Relaxed crystal structures

CdSb (Fm-3m), relaxed in r2SCAN+rVV10:
{"group": "Fm-3m", "cell": {"a": 5.945}, "sites": [["Cd", "4a", 0, 0, 0], ["Sb", "4b", 0.5, 0.5, 0.5]]}

Rh2Sb (Fm-3m), relaxed in r2SCAN+rVV10:
{"group": "Fm-3m", "cell": {"a": 5.98}, "sites": [["Sb", "4a", 0, 0, 0], ["Rh", "8c", 0.25, 0.25, 0.25]]}

Ru2Sb (Fm-3m), relaxed in r2SCAN+rVV10:
{"group": "Fm-3m", "cell": {"a": 6.014}, "sites": [["Sb", "4a", 0, 0, 0], ["Ru", "8c", 0.25, 0.25, 0.25]]}

Ru2Sb (Fm-3m), no spin, relaxed in r2SCAN+rVV10:
{"group": "Fm-3m", "cell": {"a": 6.005}, "sites": [["Sb", "4a", 0, 0, 0], ["Ru", "8c", 0.25, 0.25, 0.25]]}

Cu2Sb (Fm-3m), relaxed in r2SCAN+rVV10:
{"group": "Fm-3m", "cell": {"a": 5.991}, "sites": [["Sb", "4a", 0, 0, 0], ["Cu", "8c", 0.25, 0.25, 0.25]]}
